Relaxed crystal structures

AgNiCo3O8 (C2/m), relaxed in r2SCAN+U:
{"group": "C2/m", "cell": {"a": 9.708, "b": 5.599, "c": 6.187, "beta": 116.46}, "sites": [["Ag", "2a", 0, 0, 0], ["Ni", "2d", 0, 0.5, 0.5], ["Co", "2c", 0, 0, 0.5], ["Co", "4f", 0.25, 0.25, 0.5], ["O", "4i", 0.2169, 0, 0.6677], ["O", "4i", 0.2844, 0, 0.3262], ["O", "8j", 0.0355, 0.2504, 0.3252]]}

NiCoO4 (P2/m), relaxed in r2SCAN+U:
{"group": "P2/m", "cell": {"a": 4.847, "b": 2.791, "c": 4.874, "beta": 109.57}, "sites": [["Co", "1a", 0, 0, 0], ["Ni", "1e", 0.5, 0.5, 0], ["O", "2m", 0.2661, 0, 0.7958], ["O", "2n", 0.7637, 0.5, 0.7981]]}

NiCoMnO6 (P312), relaxed in r2SCAN+U:
{"group": "P312", "cell": {"a": 4.876, "c": 4.649}, "sites": [["Ni", "1a", 0, 0, 0], ["Co", "1c", "1/3", "2/3", 0], ["Mn", "1e", "2/3", "1/3", 0], ["O", "6l", 0.3289, 0.9965, 0.2025]]}

ZnNi2Co2O8 (Imm2), relaxed in r2SCAN+U:
{"group": "Imm2", "cell": {"a": 5.655, "b": 5.647, "c": 7.98}, "sites": [["Zn", "2a", 0, 0, 0.125], ["Ni", "4d", 0, 0.246, 0.4971], ["Co", "4c", 0.2452, 0, 0.7426], ["O", "4d", 0, 0.2781, 0.2601], ["O", "4c", 0.2787, 0, 0.9825], ["O", "4d", 0, 0.2223, 0.7269], ["O", "4c", 0.2159, 0, 0.5073]]}

CuNiCo3O8 (Cm), relaxed in r2SCAN+U:
{"group": "Cm", "cell": {"a": 9.802, "b": 5.674, "c": 5.547, "beta": 124.31}, "sites": [["Cu", "2a", 0, 0, 0], ["Ni", "2a", 0.3703, 0, 0.6166], ["Co", "2a", 0.3718, 0, 0.1243], ["Co", "4b", 0.1156, 0.255, 0.6152], ["O", "2a", 0.1363, 0, 0.4076], ["O", "2a", 0.1372, 0, 0.8645], ["O", "2a", 0.597, 0, 0.3714], ["O", "2a", 0.598, 0, 0.8232], ["O", "4b", 0.3525, 0.2258, 0.8511], ["O", "4b", 0.3832, 0.2199, 0.384]]}

LiBeNiCo3O8 (R3m), no spin, relaxed in r2SCAN+U:
{"group": "R3m", "cell": {"a": 5.521, "c": 13.521}, "sites": [["Ni", "3a", 0, 0, 0], ["Be", "3a", 0, 0, 0.3711], ["Li", "3a", 0, 0, 0.6291], ["Co", "9b", 0.4986, 0.5014, 0.5016], ["O", "3a", 0, 0, 0.2481], ["O", "3a", 0, 0, 0.7635], ["O", "9b", 0.161, 0.839, 0.0844], ["O", "9b", 0.8502, 0.1498, 0.9153]]}

ZnNiCo3O8 (P-1), relaxed in r2SCAN+U:
{"group": "P-1", "cell": {"a": 5.568, "b": 5.578, "c": 5.799, "alpha": 90.75, "beta": 117.55, "gamma": 119.76}, "sites": [["Zn", "1a", 0, 0, 0], ["Ni", "1h", 0.5, 0.5, 0.5], ["Co", "1b", 0, 0, 0.5], ["Co", "1f", 0.5, 0, 0.5], ["Co", "1g", 0, 0.5, 0.5], ["O", "2i", 0.0434, 0.2625, 0.2959], ["O", "2i", 0.0436, 0.7741, 0.2962], ["O", "2i", 0.4649, 0.2339, 0.694], ["O", "2i", 0.4743, 0.7364, 0.7037]]}
